Relaxed point defects in BaSiP2 (I-42d)

Each is one defect in a periodic cell, named by the atoms that it adds and removes. Nearby atoms may have rearranged, and its site needn't be the most stable one. Unless it was free, the lattice is the bulk crystal's, which may come from another functional.

One interstitial Si atom (Ba12P24Si13, charge +3, atomic moments summing to 0.5 μB), loosely relaxed in r2SCAN:
49
Lattice="-7.0798 0 7.8887 -7.0798 0 -7.8887 -3.5399 -10.6197 -3.9444" pbc="T T T"
Si -9.469 -9.352 -9.172
P -12.322 -9.602 -8.92
P -8.857 -4.519 -8.88
Ba -7.046 -7.004 -7.851
P -9.698 -8.911 -6.919
Si -10.701 -6.991 -5.964
Ba -7.128 -3.512 -5.968
Ba -14.23 -10.603 -5.903
Ba -7.076 -10.59 -5.854
P -8.877 -6.075 -5.038
P -5.454 -0.873 -4.979
P -12.4 -8.093 -4.921
P -5.339 -8.049 -4.931
Si -7.14 -7.065 -3.983
Ba -10.637 -3.557 -3.969
Si -14.135 -6.972 -3.938
Si -7.366 -0.165 -3.72
P -6.193 -5.197 -3.116
P -8.104 -8.821 -2.951
P -15.012 -8.91 -2.921
P -13.14 -5.291 -2.89
P -8.266 -1.815 -2.673
Ba -3.727 -6.762 -2.161
Si -7.096 -10.6 -1.989
Ba -10.598 -7.054 -1.97
Si -14.18 -3.505 -1.969
Si -7.109 -3.583 -1.894
P -5.31 -2.51 -1.069
P -12.339 -9.58 -0.952
P -12.373 -2.526 -1.027
P -8.843 -4.586 -0.884
Si -10.579 -10.61 0.026
Ba -7.1 -7.124 0.007
Si -10.664 -3.573 -0.006
Si -3.553 -3.495 -0.032
Ba -7.094 -0.041 0.128
P -4.608 -5.277 0.896
P -9.622 -8.83 1.026
P -11.652 -5.28 1.042
P -9.606 -1.856 1.022
P -2.549 -1.749 0.994
Si -10.641 -7.066 1.975
Ba -7.058 -3.555 2.033
Si -10.408 -0.068 2.002
P -8.87 -6.064 2.983
P -5.284 -0.993 2.984
Ba -10.637 -3.433 3.871
P -8.1 -1.742 4.925
Ba -7.15 -0.022 7.739

P in place of one Ba atom (Ba11P25Si12, charge +1), relaxed in r2SCAN:
48
Lattice="-7.0798 0 7.8887 -7.0798 0 -7.8887 -3.5399 -10.6197 -3.9444" pbc="T T T"
P -12.225 -9.64 -9.312
P -8.837 -4.514 -8.905
P -9.597 -8.848 -6.952
Ba -7.051 -3.343 -6.053
Si -10.577 -7.072 -5.955
P -12.392 -8.11 -5.07
P -8.727 -6.077 -5.055
P -5.202 -1.043 -4.784
P -5.177 -8.183 -4.666
Si -7.008 -0.022 -4.003
Si -14.106 -7.149 -3.944
Si -7.102 -7.078 -3.869
Ba -10.594 -3.613 -3.867
P -4.457 -9.94 -3.499
P -8.176 -8.844 -3.004
P -8.166 -1.679 -2.972
P -15.176 -8.861 -2.919
P -13.123 -5.37 -2.937
P -6.061 -5.339 -2.886
Si -7.205 -10.598 -2.044
Ba -3.391 -7.023 -1.957
Si -14.136 -3.565 -2.013
Si -7.117 -3.496 -2.01
Ba -3.433 -0.005 -2.028
Ba -10.608 -7.092 -1.944
Ba -10.955 -0.039 -1.678
P -12.354 -9.651 -1.084
P -5.299 -2.5 -1.066
P -8.821 -4.576 -0.971
P -12.415 -2.644 -0.912
Ba -14.151 -7.072 -0.087
Si -3.527 -3.497 -0.082
Ba -7.158 -0.03 -0.088
Ba -6.984 -7.106 -0.045
Si -10.643 -3.656 0.045
P -9.571 -8.845 0.808
P -2.51 -1.592 0.859
P -9.638 -1.853 1.015
P -11.64 -5.456 1.078
P -4.479 -5.22 1.054
Si -10.478 -7.202 1.983
Ba -7.056 -3.536 1.973
Si -10.63 -0.052 1.972
P -8.769 -6.128 2.928
P -5.245 -1.035 3.017
Ba -10.602 -3.616 3.91
Si -7.093 -0.045 3.917
P -8.069 -1.851 4.825

P in place of one Ba atom (Ba11P25Si12, charge -1), loosely relaxed in r2SCAN:
48
Lattice="-7.0798 0 7.8887 -7.0798 0 -7.8887 -3.5399 -10.6197 -3.9444" pbc="T T T"
P -12.1 -9.886 -9.412
P -8.881 -4.55 -8.921
Ba -7.068 -7.066 -7.865
P -9.592 -8.853 -6.874
Ba -7.025 -3.25 -6.017
Si -10.598 -7.059 -5.942
Ba -6.824 -10.593 -5.762
Ba -14.518 -10.583 -5.664
P -12.409 -8.106 -5.038
P -8.821 -5.989 -5.006
P -5.263 -8.014 -4.933
P -5.137 -1.012 -4.659
Ba -10.645 -10.606 -3.992
Si -14.155 -7.128 -3.954
Si -7.034 -6.988 -4.025
Si -6.991 -0.033 -3.92
Ba -10.623 -3.547 -3.825
P -8.084 -8.79 -3.022
P -15.198 -8.875 -2.945
P -13.163 -5.355 -2.928
P -6.086 -5.273 -2.914
P -8.144 -1.675 -2.885
Ba -3.482 -7.151 -2.173
Si -7.233 -10.564 -1.962
Ba -10.606 -7.046 -1.987
Si -14.175 -3.544 -2.007
Si -7.11 -3.486 -1.969
P -12.369 -9.581 -1.078
P -8.826 -4.543 -0.952
P -12.425 -2.55 -1
P -5.303 -2.491 -1.024
Ba -6.978 -7.148 -0.122
Si -3.585 -3.579 -0.063
Si -10.681 -10.572 0.015
Si -10.647 -3.536 -0.023
P -1.086 -0.509 0.628
P -9.633 -8.73 0.825
P -11.64 -5.255 1.017
P -4.567 -5.303 0.989
P -9.641 -1.766 0.985
P -2.76 -1.883 1.255
Si -10.601 -7.031 1.931
Ba -7.069 -3.504 1.954
Si -10.636 -0.004 2.013
P -8.774 -6.07 2.874
P -5.343 -0.952 3.053
Ba -10.613 -3.602 3.921
P -8.096 -1.837 4.802

P in place of one Ba atom (Ba11P25Si12, charge -3), loosely relaxed in r2SCAN:
48
Lattice="-7.0798 0 7.8887 -7.0798 0 -7.8887 -3.5399 -10.6197 -3.9444" pbc="T T T"
P -8.887 -4.432 -8.946
P -12.455 -9.621 -8.716
P -9.533 -8.856 -6.925
Si -10.554 -7.098 -5.935
Ba -7.011 -3.301 -5.886
Ba -14.364 -10.542 -5.848
P -12.321 -8.171 -5.035
P -5.27 -8.042 -4.973
P -8.795 -5.993 -5
P -5.151 -0.996 -4.67
Si -7.026 -7.017 -4.012
Si -14.017 -7.17 -3.911
Si -7.053 -0.011 -3.914
Ba -10.752 -3.594 -3.844
P -15.178 -8.954 -3.085
P -8.053 -8.804 -3.031
P -6.054 -5.338 -2.86
P -8.117 -1.756 -2.926
P -13.227 -5.451 -2.819
Ba -3.514 -7.395 -2.182
Ba -10.591 -7.037 -2.072
Si -7.106 -3.543 -1.961
Si -7.108 -10.517 -1.933
Ba -3.271 -0.001 -1.881
Si -14.581 -2.663 -1.388
P -12.365 -9.534 -1.209
P -12.33 -2.497 -1.118
P -8.873 -4.544 -0.966
P -5.328 -2.535 -0.996
Si -10.671 -10.508 -0.104
Ba -14.135 -6.991 -0.077
Ba -7.037 -7.061 -0.002
Si -3.615 -3.602 -0.003
Si -10.669 -3.504 -0.014
Ba -7.067 -0.024 -0.044
P -0.914 -1.075 0.14
P -9.644 -8.729 0.794
P -9.608 -1.786 0.989
P -4.559 -5.322 1.068
P -11.647 -5.228 1.058
P -2.685 -1.841 1.159
Si -10.59 -7.032 1.925
Ba -7.089 -3.571 2.006
Si -10.644 -0.018 1.959
P -8.758 -6.142 2.92
P -5.336 -0.948 2.921
Ba -10.575 -3.65 3.963
P -8.103 -1.781 4.566

P in place of one Ba atom (Ba11P25Si12, charge -5), loosely relaxed in r2SCAN:
48
Lattice="-7.0798 0 7.8887 -7.0798 0 -7.8887 -3.5399 -10.6197 -3.9444" pbc="T T T"
P -8.877 -4.484 -8.825
P -12.886 -9.718 -8.226
Ba -7.202 -7.026 -7.954
P -9.585 -8.835 -6.849
P -11.605 -5.142 -6.639
Ba -6.938 -3.041 -6.023
Si -10.555 -7.023 -5.902
Ba -14.433 -10.473 -5.67
P -5.469 -7.917 -5.282
P -8.805 -5.896 -4.972
P -12.331 -8.004 -4.853
P -4.792 -1.071 -4.473
Ba -10.56 -10.587 -4.16
Si -6.89 -0.032 -4.126
Si -7.079 -6.984 -4.014
Si -14.133 -7.045 -3.876
Ba -10.605 -3.385 -3.884
Ba -3.532 -3.819 -3.712
P -8.11 -8.771 -3.066
P -7.972 -1.746 -2.982
P -15.087 -8.849 -2.874
P -13.196 -5.244 -2.878
P -6.003 -5.5 -2.736
Ba -3.987 -8.561 -2.569
Ba -10.602 -7.005 -2.024
Si -7.01 -3.558 -2.028
Si -14.249 -3.414 -1.937
Si -7.228 -10.415 -1.797
Ba -3.256 -0.051 -1.827
P -12.298 -9.546 -1.146
P -8.836 -4.512 -1.061
P -12.381 -2.472 -1.055
P -5.268 -2.55 -0.988
Si -10.676 -10.594 -0.051
Si -10.606 -3.467 -0.103
Ba -6.971 -6.967 0.066
Si -3.543 -3.494 0.097
P -0.976 -0.892 0.129
P -9.652 -8.728 0.824
P -9.536 -1.68 0.781
P -11.63 -5.169 0.975
P -2.656 -1.654 1.211
Si -10.636 -6.995 1.855
Ba -7.158 -3.502 1.882
Si -10.512 -0.067 2.015
P -5.464 -0.965 2.815
P -8.798 -6.103 2.878
P -8.121 -1.892 4.602

P in place of one Ba atom (Ba11P25Si12, charge -2, atomic moments summing to 0.5 μB), relaxed in r2SCAN:
48
Lattice="-7.0798 0 7.8887 -7.0798 0 -7.8887 -3.5399 -10.6197 -3.9444" pbc="T T T"
P -8.862 -4.47 -8.94
P -12.443 -9.608 -8.727
P -9.555 -8.843 -6.937
Ba -6.929 -10.56 -5.893
Si -10.574 -7.1 -5.933
Ba -14.36 -10.549 -5.849
Ba -7.027 -3.383 -5.839
P -12.336 -8.174 -5.034
P -5.273 -8.044 -4.954
P -8.807 -6.011 -4.995
P -5.187 -1.003 -4.715
Si -7.032 -7.016 -3.996
Si -14.027 -7.161 -3.908
Ba -10.753 -3.597 -3.853
Si -7.062 -0.013 -3.911
P -15.176 -8.952 -3.082
P -8.076 -8.803 -3.039
P -6.047 -5.312 -2.878
P -8.123 -1.763 -2.926
P -13.225 -5.428 -2.834
Ba -3.519 -7.363 -2.17
Ba -10.601 -7.052 -2.051
Si -7.101 -10.478 -1.928
Si -7.093 -3.53 -1.947
Si -14.53 -2.746 -1.404
P -12.371 -9.558 -1.183
P -12.312 -2.534 -1.131
P -8.863 -4.534 -0.96
P -5.277 -2.528 -1.007
Si -10.646 -10.499 -0.089
Ba -14.126 -6.991 -0.102
Ba -7.041 -7.047 -0.008
Si -3.588 -3.635 -0.016
Si -10.651 -3.515 0.02
Ba -7.083 -0.034 -0.038
P -0.918 -1.072 0.06
P -9.628 -8.721 0.8
P -9.593 -1.801 1.025
P -4.566 -5.31 1.074
P -11.654 -5.239 1.062
P -2.656 -1.776 1.07
Si -10.596 -7.041 1.933
Si -10.651 -0.024 1.95
Ba -7.082 -3.578 2.049
P -8.764 -6.151 2.92
P -5.312 -0.947 2.92
Ba -10.56 -3.629 3.984
P -8.117 -1.727 4.645

P in place of one Ba atom (Ba11P25Si12, charge -4, atomic moments summing to 0.4 μB), relaxed in r2SCAN:
48
Lattice="-7.0798 0 7.8887 -7.0798 0 -7.8887 -3.5399 -10.6197 -3.9444" pbc="T T T"
P -8.895 -4.482 -8.854
P -12.739 -9.703 -8.295
Ba -7.217 -7.027 -7.98
P -9.587 -8.845 -6.816
P -11.61 -5.155 -6.665
Ba -6.97 -3.119 -6.051
Si -10.572 -7.017 -5.891
Ba -14.372 -10.5 -5.698
P -5.48 -7.912 -5.316
P -8.813 -5.915 -4.967
P -12.328 -8.011 -4.851
P -4.952 -1.012 -4.556
Ba -10.555 -10.584 -4.053
Si -7.072 -6.983 -4.024
Si -6.977 -0.009 -3.965
Si -14.13 -7.033 -3.894
Ba -10.623 -3.431 -3.885
Ba -3.533 -3.76 -3.778
P -8.065 -8.764 -3.009
P -15.072 -8.841 -2.906
P -13.195 -5.243 -2.88
P -8.016 -1.765 -2.943
P -5.996 -5.46 -2.787
Ba -3.937 -8.527 -2.688
Ba -10.599 -7.009 -2.001
Si -7.018 -3.573 -2.003
Si -14.246 -3.415 -1.942
Si -7.175 -10.456 -1.807
Ba -3.258 -0.058 -1.832
P -12.308 -9.55 -1.128
P -8.832 -4.516 -1.027
P -12.389 -2.459 -1.05
P -5.282 -2.537 -0.988
Si -10.622 -3.468 -0.098
Si -10.663 -10.585 -0.039
Ba -6.959 -6.963 0.049
Si -3.553 -3.497 0.078
P -0.954 -0.885 0.152
P -9.632 -8.743 0.848
P -11.641 -5.19 0.946
P -9.565 -1.707 0.857
P -2.642 -1.671 1.196
Si -10.63 -6.995 1.839
Ba -7.141 -3.508 1.912
Si -10.542 -0.035 2.012
P -8.805 -6.093 2.871
P -5.418 -0.96 2.864
P -8.114 -1.874 4.613

Ba in place of one P atom (Ba13P23Si12, charge +1), loosely relaxed in r2SCAN:
48
Lattice="-7.0798 0 7.8887 -7.0798 0 -7.8887 -3.5399 -10.6197 -3.9444" pbc="T T T"
P -12.351 -9.572 -8.993
P -8.779 -4.506 -8.825
Si -10.602 -10.615 -8.008
P -9.597 -8.716 -7.28
Ba -7.206 -10.511 -6.183
Si -10.603 -7.104 -6.016
Ba -7.017 -3.553 -5.95
P -8.821 -6.111 -5.073
P -5.308 -0.99 -5.105
P -12.318 -8.072 -4.875
P -5.272 -8.115 -4.857
Si -7.119 -7.103 -3.996
Ba -10.448 -3.544 -3.932
Si -13.962 -6.931 -3.738
P -6.176 -5.196 -3.204
Ba -16.124 -8.885 -2.954
P -8.118 -8.852 -2.974
P -12.975 -5.096 -2.968
P -8.016 -1.678 -2.92
Ba -10.612 -7.083 -2.053
Si -14.108 -3.489 -1.96
Si -7.044 -3.509 -2.014
Si -7.118 -10.593 -1.944
Ba -10.497 -0.089 -1.926
Ba -3.953 -6.585 -1.79
P -12.337 -9.653 -1.1
P -8.772 -4.615 -1.072
P -5.21 -2.52 -1.116
P -12.3 -2.519 -0.962
Ba -0.476 -0.454 -0.257
Ba -14.012 -6.971 -0.065
Si -10.534 -3.634 -0.044
Si -3.544 -3.544 0.011
Si -10.613 -10.61 0.054
Ba -7.061 -0.087 0.062
Ba -7.207 -7.18 0.196
P -11.555 -5.371 0.964
P -4.577 -5.302 1.006
P -9.417 -2.073 1.061
P -2.651 -1.89 1.211
P -9.609 -8.992 1.318
Si -10.41 -0.206 1.71
Si -10.596 -7.085 2.06
Ba -6.95 -3.615 2.136
P -5.29 -0.985 3.045
P -8.821 -6.094 3.07
Ba -10.604 -3.495 3.804
P -8.122 -1.805 4.866

Ba in place of one P atom (Ba13P23Si12, charge +3), loosely relaxed in r2SCAN:
48
Lattice="-7.0798 0 7.8887 -7.0798 0 -7.8887 -3.5399 -10.6197 -3.9444" pbc="T T T"
P -12.257 -9.666 -9.083
P -8.822 -4.476 -8.912
Ba -7.102 -6.971 -7.813
P -9.652 -8.83 -6.958
Si -10.731 -7.125 -5.92
Ba -7.035 -3.482 -5.892
Ba -7.243 -10.523 -5.772
P -8.906 -6.092 -5.027
P -5.359 -8.036 -4.938
P -5.06 -1.017 -4.872
P -12.581 -8.009 -4.843
Ba -10.532 -3.53 -4.082
Ba -10.647 -10.597 -3.995
Si -7.17 -7.076 -3.965
Si -6.997 -0.041 -3.948
Ba -3.648 -3.747 -3.795
Si -14.287 -6.739 -3.68
Ba -14.757 -9.754 -3.306
P -13.11 -4.948 -3.103
P -8.008 -1.803 -3.006
P -8.158 -8.806 -2.908
P -6.149 -5.373 -2.933
Ba -10.479 -0.055 -2.584
Si -7.101 -10.609 -2.061
Ba -10.748 -6.971 -2.088
Ba -3.54 -7.033 -1.979
Si -7.094 -3.577 -1.971
Si -14.203 -3.381 -2.014
P -8.942 -4.541 -1.116
P -12.356 -9.538 -1.021
P -5.333 -2.566 -1.006
P -12.386 -2.319 -0.985
Ba -0.426 -0.133 -0.182
Si -10.515 -10.415 -0.005
Ba -7.171 -7.061 -0.031
Si -10.661 -3.557 -0.036
Si -3.584 -3.599 -0.035
P -4.588 -5.395 0.875
P -11.673 -5.293 0.954
P -9.492 -1.88 0.98
P -2.625 -1.846 1.001
P -9.564 -8.871 1.317
Ba -7.002 -3.588 1.931
Si -10.665 -7.006 2.02
P -8.884 -5.956 2.88
Si -9.832 -0.873 2.922
P -5.36 -0.947 2.875
P -8.214 -1.55 4.752

Ba in place of one P atom (Ba13P23Si12, charge +5), loosely relaxed in r2SCAN:
48
Lattice="-7.0798 0 7.8887 -7.0798 0 -7.8887 -3.5399 -10.6197 -3.9444" pbc="T T T"
P -12.323 -9.693 -8.991
P -8.97 -4.606 -8.807
Ba -6.994 -6.889 -7.52
P -9.531 -8.833 -7.114
P -11.796 -5.437 -6.659
Si -10.532 -7.216 -5.915
Ba -7.113 -10.554 -5.784
Ba -7.119 -3.486 -5.813
P -5.264 -0.862 -5.213
P -12.398 -8.135 -4.997
P -8.881 -6.105 -4.89
P -5.2 -8.007 -4.845
Si -13.501 -6.232 -4.747
Ba -10.581 -10.597 -4.036
Si -7.044 -0.052 -3.964
Si -7.079 -7.093 -3.914
Ba -10.689 -3.577 -3.933
Ba -3.633 -3.737 -3.795
P -8.091 -8.869 -2.964
Ba -14.692 -8.774 -3.003
P -8.052 -1.802 -2.987
P -6.16 -5.348 -2.865
P -13.189 -5.351 -2.761
Ba -10.586 -0.158 -2.355
Ba -10.617 -7.092 -1.963
Si -14.328 -3.508 -1.995
Ba -3.756 -7.009 -1.861
Si -7.15 -3.57 -1.949
P -12.503 -2.474 -1.055
P -8.938 -4.555 -1.006
P -5.362 -2.562 -1.021
P -12.437 -9.58 -0.894
Ba -7.16 -7.179 -0.14
Si -10.708 -3.521 -0.065
Ba -0.261 -0.176 -0.072
Si -10.561 -10.532 0.015
Si -3.701 -3.568 0.086
P -9.687 -1.616 0.707
P -2.622 -1.869 1.032
P -11.588 -5.184 1.135
P -9.565 -8.892 1.23
Ba -7.277 -3.356 1.775
Si -3.559 -0.036 1.938
Si -10.543 -6.99 1.984
Si -10.123 -0.751 2.65
P -5.382 -1 2.878
P -8.695 -6.147 3.126
P -8.228 -1.719 4.741

Ba in place of one P atom (Ba13P23Si12, charge -1), loosely relaxed in r2SCAN:
48
Lattice="-7.0798 0 7.8887 -7.0798 0 -7.8887 -3.5399 -10.6197 -3.9444" pbc="T T T"
P -12.361 -9.606 -8.991
P -8.799 -4.524 -8.864
Si -10.583 -10.609 -7.995
P -9.571 -8.699 -7.337
Ba -7.204 -10.51 -6.12
Si -10.591 -7.105 -6.075
Ba -7.036 -3.556 -5.994
P -8.882 -6.085 -5.052
P -5.311 -1.019 -5.067
P -12.275 -8.069 -4.911
P -5.349 -8.074 -4.898
Si -7.16 -7.075 -4.001
Ba -10.428 -3.487 -3.928
Si -13.894 -6.879 -3.781
P -6.191 -5.146 -3.242
P -12.967 -5.014 -3.011
Ba -15.911 -8.842 -2.891
P -8.132 -8.831 -2.927
P -8.017 -1.643 -2.864
Ba -10.653 -7.061 -2.062
Si -7.049 -3.498 -2.013
Si -7.138 -10.614 -1.918
Ba -3.971 -6.754 -1.942
Si -14.113 -3.455 -1.906
Ba -10.534 -0.091 -1.884
P -12.331 -9.658 -1.052
P -8.781 -4.615 -1.075
P -5.233 -2.511 -1.076
P -12.317 -2.513 -0.89
Ba -14.041 -6.955 -0.063
Ba -0.431 -0.269 -0.065
Si -10.536 -3.642 -0.012
Si -3.539 -3.566 -0.017
Si -10.612 -10.604 0.119
Ba -7.095 -0.087 0.129
Ba -7.21 -7.196 0.169
P -4.585 -5.349 0.895
P -11.552 -5.37 0.983
P -9.399 -2.136 1.155
P -2.662 -1.908 1.202
P -9.603 -8.997 1.389
Si -10.377 -0.254 1.769
Si -10.589 -7.08 2.091
Ba -6.911 -3.645 2.137
P -5.342 -0.987 3.039
P -8.826 -6.084 3.093
Ba -10.583 -3.493 3.894
P -8.118 -1.748 4.989

Ba in place of one P atom (Ba13P23Si12, charge -3), loosely relaxed in r2SCAN:
48
Lattice="-7.0798 0 7.8887 -7.0798 0 -7.8887 -3.5399 -10.6197 -3.9444" pbc="T T T"
P -8.774 -4.467 -8.807
Si -10.724 -10.57 -8.463
P -9.615 -8.793 -7.475
Ba -7.28 -10.519 -6.154
Si -10.558 -7.154 -6.175
Ba -6.964 -3.263 -5.871
P -8.863 -6.031 -5.165
P -5.422 -8.043 -4.964
P -12.269 -8.005 -4.929
P -4.856 -1.029 -4.865
Si -7.213 -7.045 -4.037
Ba -10.431 -3.494 -3.862
Si -13.94 -6.884 -3.708
P -6.168 -5.206 -3.176
P -8.278 -8.852 -3.117
Ba -15.709 -9.161 -3.018
P -7.978 -1.664 -2.998
P -12.998 -5.013 -2.913
Ba -10.699 -7.051 -2.117
Ba -10.462 -0.014 -2.111
Ba -3.855 -6.954 -2.029
Si -7.085 -3.504 -2.047
Si -7.298 -10.52 -1.932
Si -14.07 -3.382 -1.818
P -8.832 -4.651 -1.156
P -12.233 -9.645 -1.039
P -5.291 -2.525 -1.037
P -5.669 -9.445 -0.933
P -12.244 -2.399 -0.845
Ba -14.09 -6.938 -0.006
Si -10.506 -3.649 0.009
Si -3.561 -3.554 -0.007
Ba -0.64 -0.174 0.023
Ba -7.234 -0.106 0.044
Si -10.602 -10.569 0.206
Ba -7.3 -7.06 0.24
P -4.559 -5.421 0.754
P -11.586 -5.328 1.017
P -9.169 -2.35 1.196
P -2.776 -1.886 1.271
P -9.619 -8.998 1.512
Si -10.122 -0.491 1.895
Si -10.609 -7.045 2.115
Ba -6.733 -3.708 2.201
P -5.392 -0.989 3.084
P -8.839 -6.111 3.161
Ba -10.5 -3.543 3.988
P -8.097 -1.711 5.075

Ba in place of one P atom (Ba13P23Si12, charge +2, atomic moments summing to 0.4 μB), loosely relaxed in r2SCAN:
48
Lattice="-7.0798 0 7.8887 -7.0798 0 -7.8887 -3.5399 -10.6197 -3.9444" pbc="T T T"
P -12.338 -9.622 -9.067
P -8.792 -4.476 -8.888
Ba -7.081 -6.978 -7.808
P -9.669 -8.827 -6.98
Ba -7.206 -10.555 -5.861
Si -10.724 -7.115 -5.931
Ba -7.028 -3.514 -5.894
P -8.898 -6.095 -5.031
P -5.24 -0.944 -5.039
P -5.353 -8.061 -4.924
P -12.571 -7.99 -4.847
Ba -10.52 -3.54 -4.065
Ba -10.64 -10.588 -4.013
Si -7.159 -7.076 -3.968
Si -7.059 -0.016 -4.004
Ba -3.588 -3.642 -3.786
Si -14.266 -6.714 -3.667
Ba -14.78 -9.714 -3.391
P -13.079 -4.948 -3.086
P -6.12 -5.36 -2.965
P -8.014 -1.792 -2.997
P -8.175 -8.804 -2.936
Ba -10.487 -0.075 -2.577
Si -7.137 -10.599 -2.062
Ba -10.754 -6.999 -2.066
Ba -3.54 -7.015 -1.978
Si -7.078 -3.577 -1.987
Si -14.124 -3.362 -1.954
P -8.906 -4.56 -1.115
P -12.383 -9.595 -0.997
P -5.322 -2.562 -1.006
P -12.306 -2.353 -0.965
Ba -0.372 -0.161 -0.116
Ba -7.177 -7.066 -0.017
Si -10.61 -3.562 -0.026
Si -3.566 -3.598 -0.031
Si -10.559 -10.497 0.06
P -4.595 -5.38 0.881
P -9.506 -1.812 0.912
P -11.638 -5.301 0.958
P -2.634 -1.838 1.022
P -9.575 -8.892 1.315
Si -10.66 -7.025 2.035
Ba -7.024 -3.564 1.962
Si -10 -0.871 2.847
P -8.889 -5.957 2.902
P -5.369 -0.957 2.894
P -8.14 -1.648 4.898

Ba in place of one P atom (Ba13P23Si12, charge +4, atomic moments summing to 0.4 μB), relaxed in r2SCAN:
48
Lattice="-7.0798 0 7.8887 -7.0798 0 -7.8887 -3.5399 -10.6197 -3.9444" pbc="T T T"
P -12.389 -9.664 -8.979
P -8.934 -4.613 -8.791
Ba -6.979 -6.903 -7.502
P -9.544 -8.836 -7.107
P -11.772 -5.423 -6.68
Si -10.527 -7.205 -5.914
Ba -7.09 -10.576 -5.821
Ba -7.089 -3.471 -5.809
P -5.443 -0.691 -5.435
P -12.401 -8.125 -5.019
P -8.874 -6.097 -4.886
P -5.205 -8.007 -4.843
Si -13.522 -6.244 -4.72
Ba -10.587 -10.598 -4.069
Si -7.086 -0.027 -4.017
Si -7.077 -7.087 -3.91
Ba -10.684 -3.584 -3.919
Ba -3.57 -3.693 -3.772
P -8.102 -8.87 -2.987
Ba -14.64 -8.78 -2.974
P -8.049 -1.79 -2.984
P -6.132 -5.344 -2.875
P -13.154 -5.378 -2.748
Ba -10.603 -0.148 -2.351
Si -7.129 -3.565 -1.958
Ba -10.613 -7.131 -1.918
Ba -3.732 -7.032 -1.867
Si -14.243 -3.515 -1.944
P -8.913 -4.552 -1.012
P -5.342 -2.565 -1.013
P -12.438 -2.5 -1.036
P -12.495 -9.655 -0.877
Ba -7.154 -7.151 -0.128
Ba -0.269 -0.176 -0.132
Si -10.611 -10.587 0.04
Si -10.66 -3.503 -0.047
Si -3.67 -3.576 0.093
P -9.708 -1.563 0.688
P -11.561 -5.177 1.14
P -2.618 -1.864 1.052
P -9.585 -8.885 1.169
Ba -7.306 -3.34 1.798
Si -3.588 -0.034 1.936
Si -10.542 -6.997 1.987
Si -10.282 -0.821 2.667
P -5.397 -1.011 2.886
P -8.703 -6.153 3.136
P -8.162 -1.791 4.861

Ba in place of one P atom (Ba13P23Si12, charge -2, atomic moments summing to 0.4 μB), loosely relaxed in r2SCAN:
48
Lattice="-7.0798 0 7.8887 -7.0798 0 -7.8887 -3.5399 -10.6197 -3.9444" pbc="T T T"
P -8.788 -4.47 -8.818
Si -10.702 -10.566 -8.452
P -9.628 -8.785 -7.426
Ba -7.27 -10.504 -6.146
Si -10.585 -7.142 -6.141
Ba -6.948 -3.316 -5.873
P -8.862 -6.037 -5.162
P -12.31 -8.012 -4.902
P -5.394 -8.024 -4.944
P -4.855 -1.069 -4.805
Si -7.208 -7.04 -4.03
Ba -10.448 -3.51 -3.898
Si -13.969 -6.897 -3.677
P -8.263 -8.849 -3.117
P -6.162 -5.228 -3.138
P -7.973 -1.651 -3.061
Ba -15.733 -9.248 -2.956
P -13.002 -5.036 -2.872
Ba -10.69 -7.077 -2.112
Si -7.073 -3.476 -2.073
Ba -10.462 -0.021 -2.132
Ba -3.813 -6.911 -1.986
Si -7.286 -10.517 -1.932
Si -14.076 -3.381 -1.822
P -8.855 -4.599 -1.219
P -12.238 -9.659 -1.044
P -5.285 -2.511 -1.05
P -5.655 -9.45 -0.924
P -12.271 -2.381 -0.822
Ba -14.085 -6.938 -0.01
Si -10.506 -3.632 -0.005
Si -3.568 -3.547 -0.01
Ba -0.7 -0.161 -0.031
Ba -7.22 -0.102 0.035
Si -10.595 -10.569 0.191
Ba -7.302 -7.029 0.157
P -4.57 -5.397 0.793
P -11.558 -5.351 0.985
P -9.175 -2.341 1.184
P -2.768 -1.89 1.266
P -9.598 -8.971 1.462
Si -10.134 -0.514 1.934
Si -10.599 -7.05 2.108
Ba -6.756 -3.691 2.245
P -8.809 -6.103 3.12
P -5.378 -0.984 3.08
Ba -10.489 -3.562 3.996
P -8.097 -1.719 5.052
